Relaxed structures: amorphous SiO2/HfO2 with an oxide layer of 75% Ra and 25% Ce

Each slab has the added oxide between SiO2 below and HfO2 above. Learned potentials melted, quenched and relaxed it. DFT then relaxed only its middle, for up to 12 steps.

A slab (Ce2Hf24O106Ra6Si24), relaxed in r2SCAN:
162
Lattice="10.5 0 0 0 10.5 0 0 0 31" pbc="T T F"
O 4.485 0.013 5.278
O 4.401 7.62 5.341
O 4.502 2.638 5.825
O 2.312 8.982 5.918
Si 3.951 9.093 5.877
O 3.802 5.15 6.02
Si 5.057 1.201 6.275
O 6.688 1.162 6.44
Si 4.222 6.594 6.622
O 2.048 3.235 6.652
Si 3.596 3.694 6.669
O 0.42 6.954 7.055
Si 1.615 8.083 7.128
O 8.996 0.065 7.327
O 10.227 4.294 7.278
O 4.698 9.013 7.341
O 5.656 6.439 7.364
O 2.917 7.122 7.536
O 8.428 6.353 7.553
Si 7.608 0.792 7.756
O 4.47 0.941 7.792
Si 0.862 3.185 7.753
Si 9.959 5.845 7.794
O 0.477 1.61 7.936
O 0.916 9.347 7.928
Si 10.395 0.1 8.189
O 4.059 3.789 8.216
Si 6.963 6.134 8.256
O 6.933 4.547 8.547
Si 5.059 10.08 8.489
O 8.03 2.126 8.628
O 6.671 10.283 8.655
O 1.39 3.783 9.179
O 10.357 6.047 9.333
Si 7.299 3.289 9.493
Si 3.096 3.838 9.543
O 6.814 6.972 9.646
O 9.795 0.096 9.72
O 5.9 2.525 9.872
O 4.309 9.899 9.88
O 3.558 5.232 10.187
O 3.492 2.736 10.732
O 8.155 3.673 10.742
Si 0.146 6.53 10.811
O 8.256 8.715 10.846
O 3.269 7.673 10.955
Si 6.905 7.822 11.022
O 0.399 8.104 11.001
Si 8.951 10.141 11.038
Si 5.074 2.508 11.216
Si 3.927 9.142 11.319
O 2.32 9.999 11.288
O 1.444 5.812 11.448
Si 3.057 6.162 11.401
O 5.59 8.593 11.463
O 7.837 0.63 11.66
O 9.482 5.857 11.671
Ra 10.135 2.878 11.873
Si 1.008 9.328 11.892
O 10.192 10.283 12.117
O 5.31 1.193 12.168
O 5.547 3.737 12.2
O 7.228 6.891 12.35
Si 6.765 0.773 12.936
O 3.471 5.828 12.903
Si 8.534 6.109 12.946
O 3.897 9.288 13.037
O 7.935 4.675 13.438
O 1.332 8.862 13.43
Si 6.612 3.707 13.463
O 7.299 2.227 13.553
O 0.82 4.277 13.83
O 9.404 6.794 14.084
O 6.708 10.198 14.084
Ra 3.304 2.977 14.197
Ce 1.387 6.136 14.207
Si 2.74 9.361 14.186
Ra 5.328 7.007 14.447
O 5.779 4.061 14.767
O 2.734 0.247 15.018
O 2.891 8.072 15.161
O 2.84 5.113 15.586
O 0.882 6.528 16.345
O 1.602 2.666 16.419
Ra 9.245 8.176 16.358
O 7.065 6.603 16.618
Ra 7.789 3.83 16.736
O 1.211 9.466 17.027
Hf 2.135 0.876 17.069
Ra 6 10.177 17.136
Hf 1.695 4.606 17.168
O 4.444 7.641 17.16
Hf 2.39 7.786 17.222
O 3.911 1.27 17.842
Hf 5.778 6.46 18.076
O 5.292 4.467 18.231
O 10.384 4.573 18.195
O 9.18 2.219 18.328
O 6.462 1.847 18.413
O 2.506 6.082 18.357
O 1.097 1.015 18.732
O 2.403 3.609 18.893
O 10.251 7.408 18.866
O 8.346 9.652 18.921
O 2.605 8.686 19.094
Hf 4.8 2.656 19.226
Hf 0.363 2.797 19.442
O 7.497 5.805 19.358
O 5.811 8.512 19.373
Ce 0.099 9.585 19.512
Hf 9.555 5.773 19.725
Hf 7.988 1.966 19.886
O 4.673 6.336 19.91
Hf 2.759 5.301 20.183
Hf 4.001 8.226 20.348
O 6.543 3.271 20.455
O 9.768 1.091 20.643
O 9.293 3.688 20.575
O 0.848 5.209 20.693
Hf 7.354 9.018 20.686
Hf 6.105 5.182 20.841
O 6.949 0.493 20.909
O 4.16 4.104 20.945
O 4.404 1.62 21.097
O 9.28 8.712 21.14
O 1.47 2.492 21.176
O 1.304 9.807 21.436
O 6.811 7.091 21.628
O 3.08 6.786 21.737
O 4.238 9.554 21.72
O 9.377 6.225 21.819
Hf 0.416 1.066 22.303
Hf 3.168 2.757 22.377
Hf 5.769 0.939 22.588
Hf 0.056 4.596 22.616
Hf 10.398 8.063 22.744
O 6.437 4.816 22.758
O 6.612 9.496 22.836
O 2.067 4.366 22.981
Hf 2.97 9.775 23.216
O 10.16 2.7 23.262
Hf 7.833 6.318 23.297
O 2.218 1.203 23.388
O 10.119 10.032 23.359
O 4.852 2.827 23.49
O 1.685 8.33 23.52
O 7.64 1.407 23.554
O 0.599 6.241 23.767
Hf 2.69 6.399 23.771
O 8.775 7.997 23.915
O 4.687 0.018 24.04
O 8.896 4.74 24.004
Hf 5.494 4.54 24.513
O 3.807 8.132 24.472
Hf 5.726 8.583 24.453
Hf 8.408 10.156 24.474
O 6.292 6.611 24.624
Hf 8.533 2.783 24.689
O 3.74 5.272 25.015
O 6.878 3.542 25.487
O 9.131 1.127 25.593
O 6.966 9.464 25.644

A slab (Ce2Hf24O106Ra6Si24), relaxed in r2SCAN:
162
Lattice="10.5 0 0 0 10.5 0 0 0 30" pbc="T T F"
O 0.985 2.749 5.246
O 1.237 5.369 5.372
O 4.037 5.784 5.444
O 2.121 0.061 5.62
O 10.129 0.573 5.621
O 2.299 7.861 5.598
O 9.185 4.072 5.829
Si 0.334 4.105 5.943
O 6.572 4.59 5.931
Si 2.515 6.272 5.921
O 8.583 8.67 5.925
Si 1.067 1.28 5.955
O 7.373 2.01 6.008
O 6.233 7.219 5.992
Si 5.492 5.781 6.258
Si 7.741 3.559 6.459
Si 1.964 9.177 6.495
Si 9.562 9.841 6.533
O 6.373 9.893 6.465
Si 7.108 8.425 6.624
Si 7.122 0.737 7.023
O 0.416 9.106 7.045
O 1.441 1.63 7.524
O 0.587 4.054 7.544
O 2.531 6.176 7.538
O 8.574 0.166 7.55
O 5.068 5.57 7.818
O 2.905 9.26 7.821
O 7.752 3.458 8.115
O 3.155 3.699 8.088
O 7.347 8.009 8.184
O 6.284 1.317 8.279
Si 1.657 3.068 8.26
Si 3.575 5.255 8.373
Si 6.944 2.493 9.203
Si 2.677 9.426 9.386
Si 7.83 8.337 9.671
O 9.209 9.208 9.652
O 1.325 3.11 9.837
O 1.291 8.685 9.805
O 3.489 5.69 9.903
O 2.567 0.467 9.956
O 5.668 2.744 10.245
O 3.869 8.748 10.234
O 6.657 9.178 10.394
O 7.868 2.013 10.497
Si 10.488 9.167 10.625
O 8.165 7.074 10.652
O 0.326 0.121 11.281
Si 1.891 0.548 11.443
Si 1.321 3.478 11.412
Si 6.524 2.049 11.518
Si 3.575 5.629 11.517
O 10.377 4.038 11.825
Si 3.68 8.62 11.847
O 2.455 4.521 11.934
O 7.693 4.546 11.903
O 10.199 8.199 11.874
O 5.061 5.227 11.954
Si 6.521 9.428 11.988
O 1.817 2.029 12.108
O 3.186 7.104 12.138
Si 8.785 7.443 12.136
O 6.492 0.537 12.158
O 2.676 9.868 12.313
O 5.115 8.85 12.568
O 7.733 8.596 12.731
O 6.058 2.899 12.814
Si 9.098 4.536 12.785
Si 6.301 4.562 12.807
O 9.189 6.194 13.053
O 9.085 3.672 14.087
Ra 9.601 0.954 14.242
O 6.439 5.151 14.244
Ra 2.639 3.15 15.069
O 3.476 5.41 15.686
Ra 5.509 7.173 15.844
O 7.718 0.619 15.878
O 10.055 9.554 15.909
Ra 6.492 2.907 16.049
O 0.707 1.687 16.211
Ra 9.26 5.954 16.335
O 0.858 4.483 16.614
Ra 2.161 9.835 16.695
O 4.152 2.036 16.838
Hf 8.647 9.903 17.139
O 7.631 8.158 17.175
Hf 2.327 5.819 17.253
O 0.836 7.225 17.288
O 3.643 7.533 17.374
O 8.666 3.392 17.809
Ce 0.354 2.724 17.998
O 2.693 3.966 18.385
O 9.027 0.951 18.696
O 5.881 3.646 18.694
O 2.281 1.236 18.849
Hf 4.103 2.357 18.827
O 5.902 1.143 18.944
O 5.847 6.412 18.907
O 9.392 8.959 18.925
O 9.179 6.419 18.988
O 5.698 8.924 19.016
O 2.214 8.982 19.067
Hf 7.503 2.429 19.262
O 2.28 6.419 19.264
Hf 7.455 7.779 19.282
Hf 0.534 7.708 19.36
Hf 4.025 7.768 19.402
O 0.176 3.932 19.924
Hf 5.804 5.05 20.405
Ce 2.28 4.685 20.546
Hf 5.727 10.339 20.526
Hf 9.363 10.395 20.536
Hf 2.223 10.484 20.516
O 4.182 3.779 20.558
O 7.622 3.955 20.579
Hf 9.239 5.201 20.569
O 7.563 9.252 20.677
O 0.505 9.171 20.823
O 3.981 9.224 20.83
O 4.026 1.219 20.857
O 0.493 1.203 20.983
O 7.606 1.275 20.98
O 0.416 6.416 21.009
O 4.183 6.394 20.966
O 7.49 6.488 20.973
O 2.276 0.077 22.649
O 5.785 0.08 22.647
O 9.286 0.08 22.642
O 5.783 5.333 22.647
O 2.274 5.328 22.651
O 9.281 5.333 22.653
O 2.279 2.601 22.849
O 5.782 2.604 22.839
O 9.28 2.607 22.841
O 2.289 7.854 22.846
O 5.788 7.857 22.837
O 9.291 7.854 22.846
Hf 0.528 1.486 23.132
Hf 4.032 1.489 23.134
Hf 7.533 1.489 23.128
Hf 0.538 6.737 23.139
Hf 4.038 6.74 23.133
Hf 7.538 6.74 23.133
Hf 2.28 4.072 24.234
Hf 5.783 4.074 24.228
Hf 9.28 4.073 24.234
Hf 2.289 9.322 24.234
Hf 5.791 9.322 24.229
Hf 9.291 9.325 24.23
O 0.532 0.111 24.604
O 4.035 0.113 24.602
O 7.542 0.113 24.598
O 0.532 5.362 24.611
O 4.03 5.364 24.6
O 7.529 5.365 24.606
O 0.526 2.92 24.661
O 4.034 2.924 24.659
O 7.53 2.923 24.657
O 0.543 8.169 24.666
O 4.044 8.172 24.661
O 7.537 8.173 24.659

A slab (Ce2Hf24O106Ra6Si24), relaxed in r2SCAN:
162
Lattice="10.5 0 0 0 10.5 0 0 0 30" pbc="T T F"
O 3.092 10.142 5.347
O 5.09 1.649 5.364
O 2.459 2.173 5.38
O 7.808 2.2 5.629
O 2.63 7.328 5.654
Si 3.602 1.123 5.85
O 10.441 2.784 5.944
O 6.095 4.151 5.891
O 2.141 4.635 6.037
O 9.418 0.23 6.108
Si 6.279 2.517 6.081
O 0.182 6.115 6.1
Si 3.26 8.761 6.197
Si 1.507 3.139 6.277
Si 9.194 1.832 6.406
Si 1.749 6.162 6.43
O 4.846 8.746 6.421
O 8.343 5.433 6.537
O 9.32 8.074 6.664
O 6.265 6.781 6.836
Si 6.777 5.261 6.881
Si 9.443 6.507 7.036
O 7.219 9.412 6.959
Si 8.832 9.543 7.06
Si 6.088 8.315 7.327
O 3.617 1.126 7.48
O 6.202 2.205 7.68
O 2.619 8.9 7.675
O 1.699 2.822 7.871
O 8.988 1.961 8.03
O 1.749 6.509 8.037
O 6.53 4.688 8.381
Si 3.077 2.262 8.508
O 4.138 3.494 8.608
O 9.324 9.931 8.559
O 9.465 6.393 8.667
Si 2.61 7.685 8.749
Si 5.746 3.326 8.758
O 5.972 8.357 8.959
O 3.969 6.852 9.063
Si 9.422 0.879 9.236
O 0.484 0.754 9.789
O 2.875 1.272 9.795
O 2.011 8.816 9.841
Si 5.135 7.537 10.075
Si 1.865 10.474 10.103
O 6.031 2.793 10.241
Si 9.356 6.909 10.221
O 8.519 0.991 10.534
O 0.42 6.822 10.661
O 8.63 8.241 10.785
O 8.562 5.61 10.867
O 6.031 6.514 10.992
O 4.32 8.47 11.137
O 2.212 10.292 11.684
Si 7.288 5.71 11.816
Si 5.955 2.784 11.89
Si 1.012 6.511 12.128
Si 3.07 8.965 12.126
O 6.662 4.285 12.234
O 1.716 5.096 12.22
Ce 7.992 10.127 12.151
O 2.181 7.652 12.439
O 6.801 1.563 12.546
O 4.466 2.932 12.48
Ra 1.656 2.448 12.618
Ra 4.162 5.594 12.974
O 7.696 6.397 13.245
O 10.313 6.756 13.175
O 6.334 9.224 13.243
O 10.057 10.38 13.182
O 3.721 9.539 13.465
Si 8.997 6.928 14.086
O 8.787 8.541 14.344
Si 5.077 9.141 14.297
Si 9.95 9.725 14.666
O 4.717 7.646 14.873
O 1.457 3.393 14.989
O 4.335 4.808 15.482
O 9.465 6.276 15.512
O 0.612 8.865 15.497
O 5.218 10.194 15.504
O 9.348 0.304 15.676
Ra 5.912 2.414 15.83
O 8.043 3.88 16.049
O 6.937 6.91 16.104
Hf 2.647 4.127 16.273
Hf 5.126 6.415 16.524
O 1.724 5.893 16.769
Hf 0.315 7.323 16.763
Ra 10.037 2.495 16.876
Ra 7.394 9.495 16.867
O 3.076 2.322 17.049
Hf 8.04 5.49 17.091
Ra 3.128 9.981 17.365
O 6.171 5.088 17.823
O 4.005 7.398 17.823
O 9.173 7.421 17.906
O 6.457 1.056 18.262
O 3.634 4.487 18.301
O 1.406 7.875 18.421
O 1.331 1.167 18.651
O 8.898 4.707 18.735
O 6.608 7.894 18.771
O 1.22 4.351 18.921
Hf 2.726 6.164 18.877
Hf 2.657 2.748 19.07
O 4.532 9.828 19.795
O 4.441 2.402 19.867
Hf 8.272 7.862 19.899
O 9.678 9.456 19.94
Ce 5.787 4.462 19.99
Hf 5.856 0.924 20.075
O 9.656 2.514 20.119
Hf 10.2 4.451 20.207
O 4.377 6.268 20.164
Hf 0.294 0.911 20.327
Hf 0.712 8.106 20.331
Hf 5.33 8.079 20.277
O 9.729 6.59 20.456
O 6.861 2.752 20.724
O 1.831 6.409 20.689
O 7.002 9.524 20.746
O 1.703 2.514 20.818
O 6.997 6.409 20.778
O 1.676 9.784 20.785
O 0.495 0.993 22.385
O 5.744 0.988 22.397
O 0.49 4.489 22.386
O 5.74 4.483 22.399
O 0.492 7.991 22.387
O 5.741 7.979 22.398
O 3.024 0.988 22.581
O 8.272 0.986 22.591
O 3.02 4.492 22.583
O 8.267 4.483 22.599
O 3.021 7.991 22.583
O 8.27 7.986 22.594
Hf 1.906 2.739 22.864
Hf 7.155 2.733 22.886
Hf 1.905 6.24 22.867
Hf 7.155 6.234 22.885
Hf 1.907 9.74 22.867
Hf 7.159 9.736 22.881
Hf 4.49 0.987 23.978
Hf 9.748 0.987 23.976
Hf 4.489 4.488 23.979
Hf 9.747 4.484 23.978
Hf 4.489 7.987 23.979
Hf 9.745 7.987 23.977
O 0.543 2.74 24.343
O 0.541 6.238 24.344
O 0.541 9.742 24.342
O 5.785 9.736 24.348
O 3.343 2.739 24.394
O 5.785 2.734 24.358
O 8.6 2.733 24.411
O 3.343 6.241 24.399
O 5.786 6.232 24.358
O 8.601 6.238 24.407
O 3.342 9.738 24.401
O 8.599 9.738 24.407

A slab (Ce2Hf24O106Ra6Si24), relaxed in r2SCAN:
162
Lattice="10.5 0 0 0 10.5 0 0 0 30" pbc="T T F"
O 4.387 8.602 5.325
O 2.157 7.042 5.465
O 7.006 9.18 5.49
O 1.742 9.541 5.543
O 4.971 0.527 5.735
O 9.665 8.575 5.752
Si 2.89 8.423 5.9
Si 5.517 9.542 6.042
O 10.315 5.756 6.145
O 5.868 2.868 6.179
O 2.182 4.626 6.204
O 7.888 6.806 6.248
O 10.125 0.453 6.272
O 8.047 4.34 6.349
Si 8.16 8.385 6.324
Si 1.388 6 6.442
Si 0.329 9.527 6.362
O 3.144 2.26 6.488
Si 4.702 1.822 6.646
O 0.4 2.81 6.663
Si 8.85 5.644 6.813
Si 1.938 3.24 6.967
Si 7.188 3.207 7.071
Si 9.874 1.693 7.244
O 8.286 2.009 7.227
O 3.113 8.473 7.517
O 5.635 9.435 7.655
O 8.072 8.752 7.918
O 0.643 9.047 7.9
O 1.496 6.551 7.974
O 4.987 1.571 8.239
O 8.966 5.626 8.437
Si 1.843 8.073 8.441
O 6.578 3.609 8.541
O 1.97 3.516 8.552
O 10.328 1.296 8.729
Si 6.776 9.222 8.782
Si 5.507 2.665 9.337
O 7.333 0.007 9.657
Si 2.544 2.954 9.94
O 6.022 8.323 9.915
O 4.14 3.311 9.982
O 1.953 8.171 10.004
Si 0.531 0.892 10.109
O 2.112 1.357 10.056
Si 9.013 5.905 10.086
O 9.996 7.256 10.454
O 6.301 2.183 10.652
O 9.811 4.598 10.724
O 7.599 5.999 10.743
O 0.247 9.919 10.731
Si 0.612 8.316 10.931
Si 6.898 0.727 11.074
O 10.295 1.936 11.136
O 1.713 3.754 11.054
Si 5.472 8.76 11.384
Si 0.177 3.529 11.513
O 4.017 8.091 11.62
O 5.579 10.368 11.564
O 7.967 0.928 12.251
Ra 5.656 5.282 12.28
O 1.302 8.01 12.404
O 6.422 8.141 12.543
Si 2.937 8.001 12.878
O 10.497 3.28 13.105
O 3.186 3.947 13.091
O 9.053 8.908 13.161
Hf 9.754 1.325 13.307
O 3.172 9.394 13.64
O 3.278 6.647 13.651
Si 7.571 8.371 13.66
O 1.031 0.513 13.792
O 10.307 5.775 13.819
O 3.624 1.379 14.03
Si 3.808 3.01 14.241
Si 2.516 0.198 14.338
O 7.847 6.918 14.337
O 5.354 3.436 14.446
Ce 1.7 5.09 14.426
Hf 10.032 7.579 14.402
O 8.999 1.838 14.929
O 7.199 9.275 14.94
Ra 6.473 1.202 15.283
O 1.257 7.587 15.35
O 2.873 3.411 15.517
O 2.512 10.395 15.938
Ra 8.812 4.416 16.238
O 9.378 7.557 16.332
O 5.217 8.325 16.423
O 1.097 5.189 16.503
Ra 4.433 5.62 16.591
Hf 7.272 7.918 16.639
O 6.93 6.09 17.132
Hf 3.84 9.453 17.134
Hf 0.706 7.134 17.315
O 4.794 0.757 17.37
Ra 1.761 2.074 17.597
O 2.816 7.582 17.775
O 7.068 2.833 17.975
O 3.976 3.718 18.312
O 9.937 3.017 18.45
O 0.371 8.758 18.416
O 7.205 8.75 18.409
O 9.958 5.98 18.618
Hf 5.272 2.148 18.787
O 3.627 9.549 19.13
Hf 8.4 2.14 19.338
O 8.925 0.252 19.665
O 4.61 6.045 19.658
O 3.586 1.693 19.753
Hf 3.322 7.537 19.769
O 6.514 0.986 19.878
O 2.058 5.923 19.914
O 1.124 0.596 20.034
Ce 0.176 4.64 20.026
Ra 7.164 5.931 20.032
Hf 10.427 9.486 20.139
Hf 3.605 4.342 20.2
Hf 7.059 9.593 20.201
Hf 2.9 0.158 20.604
O 1.8 3.409 20.732
O 5.308 3.426 20.7
O 8.737 3.433 20.764
O 8.715 8.436 20.811
O 5.37 8.499 20.767
O 1.853 8.621 20.832
O 0.027 4.587 22.43
O 3.527 4.587 22.431
O 7.029 4.584 22.43
O 0.035 9.838 22.426
O 3.534 9.832 22.426
O 7.029 9.836 22.429
O 0.028 2.061 22.624
O 3.53 2.059 22.617
O 7.026 2.058 22.621
O 0.024 7.31 22.625
O 3.528 7.308 22.627
O 7.032 7.306 22.618
Hf 1.779 3.176 22.91
Hf 5.277 3.178 22.912
Hf 8.776 3.176 22.912
Hf 1.777 8.424 22.909
Hf 5.281 8.424 22.911
Hf 8.778 8.426 22.909
Hf 0.03 0.589 24.01
Hf 3.531 0.588 24.008
Hf 7.027 0.591 24.012
Hf 0.023 5.838 24.015
Hf 3.525 5.838 24.017
Hf 7.028 5.84 24.014
O 1.782 1.734 24.433
O 5.276 1.739 24.44
O 8.776 1.739 24.439
O 1.776 4.543 24.386
O 5.275 4.546 24.387
O 8.776 4.546 24.385
O 1.772 6.985 24.439
O 5.281 6.987 24.438
O 8.774 6.99 24.445
O 1.782 9.793 24.381
O 5.282 9.796 24.383
O 8.782 9.799 24.378

A slab (Ce2Hf24O106Ra6Si24), relaxed in r2SCAN:
162
Lattice="10.5 0 0 0 10.5 0 0 0 30" pbc="T T F"
O 1.002 2.716 5.289
O 2.278 7.878 5.311
O 2.104 0.169 5.352
O 9.487 4.816 5.407
O 1.642 5.239 5.418
O 3.65 2.209 5.555
O 10.461 9.365 5.614
Si 0.465 4.179 5.832
Si 2.14 1.703 5.904
Si 1.547 9.244 5.893
O 4.192 6.049 5.997
Si 2.596 6.413 6.016
O 9.032 7.354 5.997
O 7.857 9.764 5.96
O 6.905 5.936 6.055
O 5.622 3.816 6.154
O 6.033 1.217 6.326
Si 8.516 5.862 6.268
Si 9.152 8.893 6.426
Si 4.952 2.414 6.502
Si 5.515 5.344 6.669
Si 6.982 0.121 7.028
O 0.287 3.91 7.422
O 2.01 1.713 7.54
O 1.738 9.137 7.497
O 2.138 6.531 7.571
O 8.753 5.523 7.832
O 6.092 9.52 7.858
O 8.085 0.843 8.012
O 4.447 2.524 8.053
O 9.304 9.105 8.061
O 5.449 5.414 8.305
O 3.814 0.083 8.42
Si 2.284 7.912 8.393
Si 9.769 4.477 8.522
Si 3.244 1.565 8.582
O 3.886 8.082 8.642
Si 4.805 9.402 8.829
Si 8.871 10.315 9.073
O 8.941 3.409 9.409
O 0.159 5.361 9.554
O 10.117 0.415 9.882
Si 5.288 5.063 9.855
O 1.647 7.874 9.905
O 2.998 1.895 10.13
O 6.583 4.227 10.248
O 7.897 9.639 10.21
O 5.301 9.773 10.303
O 4.009 4.231 10.391
O 5.188 6.487 10.578
Si 8.03 3.732 10.722
Si 3.778 2.84 11.197
Si 6.631 9.603 11.195
Si 0.23 0.472 11.429
Ce 10.383 6.17 11.411
Si 2.048 8.526 11.404
O 1.659 10.09 11.372
O 7.803 2.353 11.533
O 0.576 2.065 11.652
O 5.171 2.243 11.746
O 8.618 4.914 11.662
O 3.615 8.265 11.774
Si 4.951 7.295 11.935
O 6.345 8.228 12.008
O 6.635 0.192 12.39
O 1.113 7.646 12.394
Si 6.569 1.828 12.473
O 2.862 3.019 12.508
O 0.84 4.653 12.49
O 9.806 10.417 12.575
Si 1.234 3.077 12.739
O 4.935 6.549 13.322
O 6.758 2.275 13.982
O 0.858 2.739 14.247
Ra 6.519 4.911 14.601
Ra 5.396 8.955 14.665
Ra 9.3 1.008 14.815
O 8.569 6.562 15.307
Ra 0.701 5.643 15.404
O 7.685 9.584 15.941
O 4.207 4.704 16.036
O 3.528 10.146 16.017
Ra 2.626 2.302 16.222
O 2.926 7.092 16.336
Si 4.132 6.095 16.807
O 5.516 6.996 16.791
Ce 8.494 7.898 16.831
O 0.993 0.149 17.025
Hf 2.339 8.972 17.041
O 0.29 3.754 17.08
O 0.372 7.896 17.082
Ra 5.711 0.448 17.896
O 4.025 8.813 18.431
O 4.041 5.721 18.474
O 9.116 6.395 18.52
O 4.223 2.552 18.59
O 6.97 8.724 18.65
O 6.936 2.671 18.669
O 1.691 2.17 18.839
Hf 0.521 0.415 18.938
O 6.614 5.688 18.889
Hf 0.351 3.748 18.99
O 1.283 5.683 18.969
Hf 5.468 7.398 19.011
O 1.649 9.1 18.991
O 9.575 9.438 19.112
O 9.641 1.84 19.221
Hf 5.479 4 19.175
Hf 0.237 7.47 19.207
O 9.25 4.137 20.209
O 4.107 0.413 20.328
Hf 3.078 2.19 20.322
Hf 8.038 2.372 20.286
Hf 8.132 5.809 20.282
Hf 2.794 5.689 20.375
Hf 8.048 9.067 20.363
Hf 3.098 9.197 20.408
O 4.109 4.059 20.643
O 4.116 7.363 20.556
O 7.278 0.457 20.659
O 1.549 0.424 20.791
O 1.601 3.906 20.799
O 6.768 3.982 20.848
O 9.342 7.441 20.75
O 6.745 7.463 20.807
O 1.587 7.42 20.852
O 2.743 2.207 22.477
O 7.99 2.203 22.465
O 2.746 5.704 22.484
O 7.993 5.71 22.468
O 2.743 9.2 22.477
O 7.991 9.201 22.472
O 0.219 2.205 22.667
O 5.463 2.195 22.665
O 0.22 5.702 22.671
O 5.468 5.698 22.674
O 0.218 9.203 22.665
O 5.467 9.196 22.672
Hf 6.579 3.947 22.949
Hf 6.581 0.448 22.954
Hf 1.334 0.452 22.957
Hf 1.336 3.953 22.966
Hf 6.585 7.448 22.959
Hf 1.337 7.453 22.962
Hf 3.999 2.195 24.062
Hf 9.246 2.202 24.051
Hf 4.002 5.695 24.067
Hf 9.246 5.702 24.054
Hf 3.999 9.194 24.062
Hf 9.249 9.202 24.054
O 2.707 0.452 24.428
O 7.955 0.458 24.423
O 2.707 3.947 24.441
O 7.954 3.954 24.417
O 2.707 7.454 24.439
O 7.956 7.453 24.433
O 5.15 0.444 24.487
O 10.396 0.452 24.48
O 5.151 3.942 24.484
O 10.394 3.951 24.486
O 5.15 7.444 24.489
O 10.396 7.454 24.48

A slab (Ce2Hf24O106Ra6Si24), relaxed in r2SCAN:
162
Lattice="10.5 0 0 0 10.5 0 0 0 30" pbc="T T F"
O 3.56 4.599 5.14
O 1.228 3.155 5.343
O 6.222 5.467 5.395
O 5.62 2.829 5.467
O 1.014 5.761 5.493
O 0.452 0.403 5.738
Si 5.069 4.354 5.787
Si 2.032 4.522 5.792
O 8.871 6.285 5.808
O 6.392 0.08 5.851
O 6.923 8.059 5.916
O 0.21 8.219 5.998
Si 7.275 6.494 6.149
Si 0.953 1.858 6.304
Si 10.4 6.647 6.295
Si 6.131 1.59 6.419
Si 7.186 9.444 6.73
Si 10.399 9.663 6.671
O 8.786 9.761 6.841
O 2.431 1.623 6.914
O 7.603 1.926 6.978
O 10.278 2.245 7.358
O 4.848 4.446 7.394
O 2.263 4.556 7.404
O 5.017 1.381 7.572
O 8.531 4.134 7.734
O 7.056 6.276 7.741
Si 8.781 2.547 7.866
O 0.083 6.417 7.905
Si 3.51 1.493 8.106
O 0.661 9.747 8.116
O 6.623 9.384 8.266
Si 3.548 4.322 8.363
O 2.167 7.917 8.564
Si 7.683 5.137 8.672
O 3.064 0.186 8.915
O 3.448 2.837 9.01
Si 2.007 9.472 9.049
Si 0.85 7.093 9.138
O 8.806 1.867 9.356
O 3.63 5.451 9.464
O 6.518 4.411 9.631
O 10.204 8.092 9.75
O 8.669 5.756 9.827
Si 6.29 9.533 9.829
O 6.301 0.618 10.237
O 1.361 6.147 10.297
O 4.904 8.844 10.322
O 7.577 8.817 10.512
O 2.207 9.256 10.677
Si 9.408 1.396 10.802
Si 9.16 8.685 10.799
Si 2.89 5.673 10.9
O 9.692 10.265 10.993
O 0.109 2.441 11.165
Si 6.029 4.407 11.21
Si 3.597 8.662 11.329
Si 8.706 5.846 11.446
Si 6.647 1.343 11.643
O 3.071 1.541 11.57
O 2.058 4.36 11.602
O 3.348 7.078 11.623
O 4.522 4.807 11.663
O 5.956 2.82 11.763
O 8.219 1.653 11.872
O 9.058 7.404 11.909
Si 0.558 3.764 12.035
O 7.238 5.277 11.968
O 9.859 4.868 12.07
O 3.932 9.405 12.722
O 6.253 0.283 12.794
Ce 3.433 2.722 12.855
O 0.993 3.28 13.511
Si 4.932 10.273 13.688
O 4.317 1.205 14.132
O 5.482 9.38 14.879
Ra 8.022 10.368 15.178
O 9.297 2.433 15.395
Hf 0.638 3.141 15.587
O 2.304 2.208 15.923
Ra 8.932 6.167 15.89
O 0.748 4.979 16.316
Ra 4.857 3.293 16.497
O 9.497 8.458 16.588
O 6.806 1.657 16.858
Ra 3.839 8.673 16.898
O 7.658 4.304 17.238
Hf 8.563 2.367 17.326
O 9.001 0.417 17.576
O 4.028 0.8 17.572
O 0.28 2.729 17.626
O 4.535 5.743 17.635
Hf 2.243 1.405 17.935
O 1.46 9.981 17.852
Hf 10.075 9.445 18.168
Hf 0.982 4.654 18.413
O 2.646 3.403 18.67
O 9.649 5.615 18.826
O 2.003 6.343 18.879
Hf 7.698 4.793 19.162
O 8.478 2.814 19.338
O 6.99 6.669 19.294
Hf 3.874 6.058 19.38
Ra 5.774 1.232 19.591
O 4.439 8.054 19.551
O 9.745 8.259 19.822
O 2.635 1.137 19.929
O 5.958 4.08 19.997
O 10.037 0.252 20.1
O 0.646 3.984 20.346
O 6.917 9.608 20.512
Hf 6.227 7.758 20.694
Hf 9.703 6.481 20.802
Ra 2.144 9.159 20.804
Hf 2.396 2.842 20.911
O 3.416 4.626 20.881
Hf 9.525 2.892 21.131
O 8.589 4.718 21.118
Ce 8.856 9.876 21.411
O 4.9 6.45 21.561
O 4.365 2.382 21.718
Hf 5.183 4.307 21.733
O 8.019 7.329 21.726
O 8.07 1.575 21.758
O 0.778 1.927 21.807
O 0.802 6.958 21.754
O 2.624 3.18 23.369
O 6.127 3.184 23.366
O 9.618 3.187 23.37
O 2.64 8.43 23.362
O 6.134 8.433 23.362
O 9.626 8.434 23.369
O 2.629 0.654 23.558
O 6.133 0.657 23.557
O 9.631 0.657 23.56
O 2.633 5.902 23.562
O 6.133 5.905 23.564
O 9.632 5.908 23.572
Hf 4.381 1.771 23.847
Hf 7.881 1.776 23.849
Hf 4.384 7.021 23.848
Hf 0.88 1.77 23.851
Hf 0.885 7.018 23.852
Hf 7.881 7.024 23.854
Hf 2.635 9.682 24.947
Hf 6.134 9.686 24.946
Hf 2.63 4.434 24.954
Hf 6.129 4.434 24.954
Hf 9.628 4.435 24.959
Hf 9.632 9.687 24.952
O 0.874 3.138 25.325
O 4.38 3.14 25.321
O 7.874 3.142 25.327
O 0.889 8.389 25.319
O 4.388 8.391 25.32
O 7.878 8.393 25.326
O 0.882 0.329 25.377
O 4.382 0.333 25.372
O 7.884 0.336 25.374
O 0.884 5.58 25.384
O 4.378 5.584 25.38
O 7.879 5.585 25.384
